Relaxed surfaces of GaN7Sc7 (P4/nmm)

Miller indices refer to the conventional cell with roughly a = 3.2 Å, c = 35.2 Å. A slab's termination, or an adsorbate's site, needn't be the most stable one. Unless it was free, the lattice is the bulk crystal's, which may come from another functional.

A (001) slab (2 Ga, 14 N and 14 Sc atoms), relaxed in r2SCAN with the first 24 atoms held:
30
Lattice="3.1696 0 0 0 3.1696 0 0 0 49.1428" pbc="T T F"
Sc 0.792 0.792 12.497
N 2.377 2.377 12.461
N 0.792 0.792 14.662
Sc 2.377 2.377 14.713
N 2.377 2.377 16.933
Sc 0.792 0.792 16.958
N 0.792 0.792 19.186
Sc 2.377 2.377 19.203
N 2.377 2.377 21.442
Sc 0.792 0.792 21.451
N 0.792 0.792 23.696
Sc 2.377 2.377 23.701
N 2.377 2.377 25.95
Sc 0.792 0.792 25.952
N 0.792 0.792 28.204
Sc 2.377 2.377 28.202
Sc 0.792 0.792 30.453
N 2.377 2.377 30.458
N 0.792 0.792 32.712
Sc 2.377 2.377 32.703
Sc 0.792 0.792 34.951
N 2.377 2.377 34.968
N 0.792 0.792 37.221
Sc 2.377 2.377 37.196
Ga 0.792 0.792 8.693
Ga 2.377 2.377 10.407
Sc 0.792 0.792 39.465
N 2.377 2.377 39.472
N 0.792 0.792 41.664
Sc 2.377 2.377 41.656

A (111) slab (10 Ga, 70 N and 70 Sc atoms), relaxed in r2SCAN with the first 56 atoms held:
150
Lattice="4.4825 0 0 2.2412 36.4816 0 0 0 25.9104" pbc="T T F"
N 2.241 21.34 10.926
Sc 4.482 21.335 10.926
Sc 2.241 23.58 11.064
N 4.482 23.59 11.064
N 2.241 25.841 11.203
Sc 4.482 25.824 11.202
Sc 2.241 28.065 11.34
N 4.482 28.091 11.341
Sc 4.482 30.306 11.478
N 2.241 30.357 11.481
Sc 2.241 32.518 11.614
N 4.482 32.554 11.616
Ga 4.482 34.719 11.749
Ga 4.482 1.074 11.924
N 4.482 3.24 12.057
Sc 2.241 3.275 12.06
N 2.241 5.437 12.193
Sc 4.482 5.487 12.196
Sc 2.241 7.728 12.334
N 4.482 7.702 12.332
N 2.241 9.952 12.47
Sc 4.482 9.969 12.471
Sc 2.241 12.213 12.61
N 4.482 12.203 12.609
N 2.241 14.453 12.748
Sc 4.482 14.458 12.748
Sc 2.241 16.704 12.886
N 4.482 16.703 12.886
N 2.241 18.953 13.024
Sc 4.482 18.951 13.024
Sc 2.241 21.197 13.163
N 4.482 21.202 13.163
Sc 4.482 23.443 13.301
N 2.241 23.453 13.301
Sc 2.241 25.687 13.439
N 4.482 25.704 13.44
Sc 4.482 27.928 13.577
N 2.241 27.953 13.578
Sc 2.241 30.168 13.715
N 4.482 30.219 13.718
N 2.241 32.416 13.853
Sc 4.482 32.38 13.851
Ga 2.241 34.582 13.986
Ga 2.241 0.936 14.161
N 2.241 3.102 14.294
Sc 4.482 3.138 14.297
Sc 2.241 5.349 14.433
N 4.482 5.299 14.43
N 2.241 7.565 14.569
Sc 4.482 7.59 14.571
Sc 2.241 9.831 14.708
N 4.482 9.814 14.707
N 2.241 12.065 14.846
Sc 4.482 12.075 14.847
Sc 2.241 14.321 14.985
N 4.482 14.315 14.985
Ga 4.482 1.974 6.505
N 4.482 3.56 7.629
Sc 2.241 3.691 7.731
N 2.241 5.774 7.746
Sc 4.482 5.861 7.781
N 4.482 8.005 7.895
Sc 2.241 8.062 7.917
N 2.241 10.247 8.027
Sc 4.482 10.284 8.048
Sc 2.241 12.513 8.183
N 4.482 12.49 8.168
N 2.241 14.738 8.307
Sc 4.482 14.748 8.321
N 4.482 16.987 8.447
Sc 2.241 16.987 8.46
N 2.241 19.237 8.589
Sc 4.482 19.228 8.6
Sc 2.241 21.469 8.744
N 4.482 21.487 8.732
N 2.241 23.736 8.872
Sc 4.482 23.71 8.884
Sc 2.241 25.95 9.022
N 4.482 25.988 9.008
N 2.241 28.239 9.143
Sc 4.482 28.183 9.162
Sc 2.241 30.419 9.295
N 4.482 30.501 9.275
N 2.241 32.713 9.433
Sc 4.482 32.594 9.454
Ga 2.241 34.794 9.644
Sc 4.482 3.423 9.839
N 2.241 3.503 9.798
Ga 2.241 0.132 9.949
N 4.482 5.626 9.944
Sc 2.241 5.665 9.987
N 2.241 7.888 10.08
Sc 4.482 7.894 10.107
Sc 2.241 10.129 10.236
N 4.482 10.117 10.217
N 2.241 12.36 10.354
Sc 4.482 12.366 10.37
Sc 2.241 14.606 10.505
N 4.482 14.603 10.492
N 2.241 16.848 10.632
Sc 4.482 16.848 10.643
Sc 2.241 19.091 10.784
N 4.482 19.095 10.772
N 2.241 16.561 15.138
Sc 4.482 16.565 15.126
Sc 2.241 18.808 15.267
N 4.482 18.807 15.278
Sc 4.482 21.05 15.405
N 2.241 21.052 15.418
Sc 2.241 23.29 15.541
N 4.482 23.296 15.556
N 2.241 25.538 15.694
Sc 4.482 25.526 15.675
Sc 2.241 27.762 15.804
N 4.482 27.768 15.83
Sc 4.482 29.991 15.923
N 2.241 30.029 15.966
Ga 4.482 35.523 15.962
Sc 2.241 32.232 16.071
N 4.482 32.152 16.112
Ga 4.482 0.862 16.267
N 4.482 2.942 16.477
Sc 2.241 3.061 16.457
N 2.241 5.154 16.636
Sc 4.482 5.237 16.615
Sc 2.241 7.472 16.749
N 4.482 7.417 16.767
N 2.241 9.668 16.902
Sc 4.482 9.705 16.889
Sc 2.241 11.946 17.027
N 4.482 11.92 17.039
N 2.241 14.168 17.178
Sc 4.482 14.187 17.166
Sc 2.241 16.427 17.31
N 4.482 16.418 17.322
N 2.241 18.669 17.463
Sc 4.482 18.668 17.451
Sc 2.241 20.907 17.59
N 4.482 20.917 17.604
Sc 4.482 23.143 17.728
N 2.241 23.165 17.742
Sc 2.241 25.372 17.862
N 4.482 25.408 17.883
Sc 4.482 27.594 17.994
N 2.241 27.651 18.015
Sc 2.241 29.794 18.13
N 4.482 29.881 18.164
Sc 4.482 31.965 18.18
N 2.241 32.095 18.282
Ga 2.241 33.682 19.405

A (112) slab (10 Ga, 70 N and 70 Sc atoms), relaxed in r2SCAN with the first 66 atoms held:
150
Lattice="4.4825 0 0 0 36.6876 0 0 0 27.8995" pbc="T T F"
Sc 0 16.542 11.588
N 2.241 16.541 11.588
Ga 2.241 34.593 11.552
Ga 0 0.725 11.899
N 0 18.778 11.863
Sc 2.241 18.776 11.863
Sc 0 21.01 12.138
N 2.241 21.015 12.138
N 0 2.879 12.164
Sc 2.241 2.915 12.168
Sc 0 5.114 12.439
N 2.241 5.064 12.433
Sc 2.241 23.243 12.413
N 0 23.252 12.414
N 0 7.317 12.71
Sc 2.241 7.342 12.713
Sc 0 25.474 12.687
N 2.241 25.491 12.689
Sc 0 9.571 12.988
N 2.241 9.554 12.986
N 0 27.728 12.965
Sc 2.241 27.702 12.962
Sc 0 29.931 13.236
N 2.241 29.981 13.242
N 0 11.792 13.261
Sc 2.241 11.802 13.262
Sc 0 14.035 13.537
N 2.241 14.03 13.537
Sc 2.241 32.13 13.507
N 0 32.166 13.511
N 0 16.267 13.812
Sc 2.241 16.268 13.812
Ga 0 34.319 13.776
Ga 2.241 0.452 14.123
Sc 0 18.502 14.087
N 2.241 18.504 14.087
Sc 0 2.641 14.393
N 2.241 2.605 14.388
N 0 20.741 14.363
Sc 2.241 20.736 14.362
Sc 0 22.969 14.637
N 2.241 22.979 14.638
N 0 4.79 14.657
Sc 2.241 4.84 14.664
N 2.241 7.043 14.935
Sc 0 7.068 14.938
N 0 25.217 14.914
Sc 2.241 25.2 14.912
N 0 9.28 15.21
Sc 2.241 9.297 15.212
Sc 0 27.429 15.186
N 2.241 27.454 15.189
Sc 0 11.528 15.487
N 2.241 11.518 15.486
N 0 29.707 15.467
Sc 2.241 29.657 15.46
Sc 0 31.856 15.731
N 2.241 31.892 15.736
N 0 13.756 15.761
Sc 2.241 13.761 15.762
Sc 0 15.995 16.037
N 2.241 15.993 16.036
Ga 2.241 34.045 16.001
Ga 0 0.178 16.348
N 0 18.23 16.312
Sc 2.241 18.228 16.312
Ga 0 1.336 7.655
N 0 3.401 7.825
Sc 2.241 3.526 7.851
N 2.241 5.608 8.025
Sc 0 5.69 8.059
N 0 7.859 8.293
Sc 2.241 7.914 8.321
Sc 0 10.131 8.588
N 2.241 10.099 8.566
N 0 12.339 8.844
Sc 2.241 12.357 8.861
Sc 0 14.585 9.138
N 2.241 14.579 9.124
N 0 16.816 9.406
Sc 2.241 16.813 9.419
Sc 0 19.042 9.695
N 2.241 19.052 9.684
Ga 2.241 1.006 9.756
Sc 0 3.213 10.003
N 2.241 3.208 9.966
N 0 21.29 9.959
Sc 2.241 21.274 9.97
N 0 5.382 10.206
Sc 2.241 5.41 10.243
Sc 0 23.504 10.244
N 2.241 23.528 10.234
Sc 0 7.627 10.493
N 2.241 7.621 10.47
Sc 2.241 25.732 10.519
N 0 25.768 10.507
N 0 9.847 10.743
Sc 2.241 9.852 10.761
Sc 0 27.951 10.794
N 2.241 28.004 10.781
Sc 0 12.08 11.032
N 2.241 12.078 11.018
Sc 2.241 30.18 11.064
N 0 30.257 11.053
N 0 14.311 11.295
Sc 2.241 14.311 11.309
Sc 0 32.334 11.359
N 2.241 32.436 11.362
N 0 2.335 16.538
Sc 2.241 2.437 16.541
Sc 0 20.46 16.591
N 2.241 20.46 16.605
N 2.241 4.514 16.846
Sc 0 4.59 16.836
N 0 22.693 16.882
Sc 2.241 22.69 16.868
N 0 6.767 17.118
Sc 2.241 6.819 17.106
Sc 0 24.918 17.139
N 2.241 24.923 17.157
Sc 0 9.038 17.38
N 2.241 9.002 17.392
Sc 2.241 27.144 17.406
N 0 27.15 17.429
N 0 11.243 17.665
Sc 2.241 11.267 17.655
Sc 0 29.36 17.656
N 2.241 29.389 17.694
Sc 0 13.497 17.93
N 2.241 13.481 17.94
N 0 31.563 17.934
Sc 2.241 31.557 17.897
Ga 0 33.765 18.144
N 0 15.719 18.215
Sc 2.241 15.729 18.204
Sc 0 17.958 18.481
N 2.241 17.954 18.494
N 0 20.192 18.775
Sc 2.241 20.186 18.762
Sc 0 22.414 19.039
N 2.241 22.432 19.055
Sc 2.241 24.64 19.312
N 0 24.672 19.333
Sc 0 26.857 19.579
N 2.241 26.912 19.606
Sc 2.241 29.08 19.84
N 0 29.163 19.875
Sc 0 31.245 20.048
N 2.241 31.37 20.075
Ga 2.241 33.435 20.245

A (113) slab (10 Ga, 70 N and 70 Sc atoms), relaxed in r2SCAN with the first 90 atoms held:
150
Lattice="4.4825 0 0 2.2412 37.0283 0 0 0 29.8119" pbc="T T F"
N 2.241 11.751 11.679
Sc 4.482 11.761 11.68
Ga 4.482 0.38 11.858
Sc 2.241 25.443 11.928
N 4.482 25.46 11.931
Sc 2.241 13.974 12.089
N 4.482 13.968 12.088
Sc 2.241 2.549 12.258
N 4.482 2.513 12.252
N 2.241 27.676 12.34
Sc 4.482 27.651 12.335
N 2.241 16.185 12.497
Sc 4.482 16.187 12.498
N 2.241 4.678 12.652
Sc 4.482 4.728 12.661
Sc 2.241 29.859 12.743
N 4.482 29.908 12.752
Sc 2.241 18.4 12.906
N 4.482 18.402 12.907
Sc 2.241 6.935 13.068
N 4.482 6.91 13.064
Sc 4.482 32.038 13.145
N 2.241 32.073 13.152
N 2.241 20.618 13.316
Sc 4.482 20.613 13.315
N 2.241 9.127 13.473
Sc 4.482 9.143 13.476
Ga 2.241 34.207 13.546
Sc 2.241 22.825 13.723
N 4.482 22.835 13.725
N 4.482 11.344 13.883
Sc 2.241 11.354 13.884
Sc 4.482 25.036 14.132
N 2.241 25.053 14.135
Ga 4.482 37.001 14.062
N 2.241 13.561 14.292
Sc 4.482 13.567 14.293
N 2.241 2.106 14.456
Sc 4.482 2.142 14.462
Sc 2.241 27.244 14.539
N 4.482 27.269 14.544
Sc 2.241 15.78 14.702
N 4.482 15.778 14.701
Sc 2.241 4.321 14.865
N 4.482 4.271 14.856
Sc 4.482 29.452 14.947
N 2.241 29.501 14.956
N 2.241 17.995 15.111
Sc 4.482 17.993 15.11
N 2.241 6.504 15.268
Sc 4.482 6.528 15.272
Sc 2.241 31.631 15.349
N 4.482 31.666 15.356
Sc 2.241 20.206 15.519
N 4.482 20.211 15.52
Sc 2.241 8.736 15.68
N 4.482 8.72 15.677
Ga 4.482 33.8 15.75
N 2.241 22.428 15.929
Sc 4.482 22.418 15.927
N 2.241 10.938 16.087
Sc 4.482 10.947 16.088
Sc 2.241 24.629 16.336
N 4.482 24.646 16.339
Ga 2.241 36.594 16.266
Sc 2.241 13.16 16.497
N 4.482 13.154 16.496
Sc 2.241 1.735 16.666
N 4.482 1.699 16.66
Sc 4.482 26.837 16.743
N 2.241 26.862 16.748
N 2.241 15.371 16.905
Sc 4.482 15.373 16.906
N 2.241 3.864 17.06
Sc 4.482 3.914 17.069
Sc 2.241 29.045 17.151
N 4.482 29.095 17.16
Sc 2.241 17.586 17.314
N 4.482 17.588 17.315
Sc 2.241 6.121 17.476
N 4.482 6.097 17.472
Sc 4.482 31.224 17.553
N 2.241 31.259 17.56
N 2.241 19.804 17.724
Sc 4.482 19.799 17.723
N 2.241 8.313 17.881
Sc 4.482 8.329 17.884
Ga 2.241 33.393 17.954
Sc 2.241 22.011 18.131
N 4.482 22.021 18.133
Ga 4.482 1.283 7.61
N 4.482 3.326 7.942
Sc 2.241 3.443 7.972
N 2.241 5.501 8.281
Sc 4.482 5.579 8.323
N 4.482 7.727 8.688
Sc 2.241 7.776 8.719
N 2.241 9.941 9.098
Sc 4.482 9.968 9.121
Sc 2.241 12.168 9.532
N 4.482 12.156 9.515
Ga 2.241 0.865 9.692
N 2.241 14.368 9.929
Sc 4.482 14.375 9.942
N 2.241 2.979 10.07
Sc 4.482 2.987 10.105
Sc 2.241 16.585 10.35
N 4.482 16.585 10.338
N 4.482 5.133 10.449
Sc 2.241 5.159 10.487
N 2.241 18.802 10.748
N 2.241 7.349 10.847
Sc 4.482 18.797 10.758
Sc 4.482 7.354 10.872
Sc 2.241 21.009 11.166
N 4.482 21.018 11.156
Sc 2.241 9.556 11.275
N 4.482 9.552 11.254
N 2.241 23.238 11.557
Sc 4.482 23.22 11.57
Sc 2.241 10.553 18.242
N 4.482 10.535 18.255
Sc 4.482 24.217 18.537
Sc 4.482 12.764 18.646
N 2.241 24.22 18.558
N 2.241 12.754 18.655
Sc 2.241 26.419 18.94
N 4.482 26.423 18.965
Sc 2.241 14.976 19.054
N 4.482 14.971 19.064
Sc 4.482 28.613 19.324
N 2.241 28.639 19.363
N 2.241 17.188 19.473
Sc 4.482 17.187 19.462
Sc 2.241 30.786 19.707
N 4.482 30.793 19.741
Sc 2.241 19.398 19.87
N 4.482 19.404 19.883
Ga 4.482 32.908 20.12
N 2.241 21.616 20.297
Sc 4.482 21.604 20.28
Sc 2.241 23.805 20.691
N 4.482 23.831 20.714
N 2.241 26.045 21.124
Sc 4.482 25.997 21.093
Sc 2.241 28.194 21.489
N 4.482 28.271 21.531
Sc 4.482 30.33 21.84
N 2.241 30.446 21.87
Ga 2.241 32.49 22.202
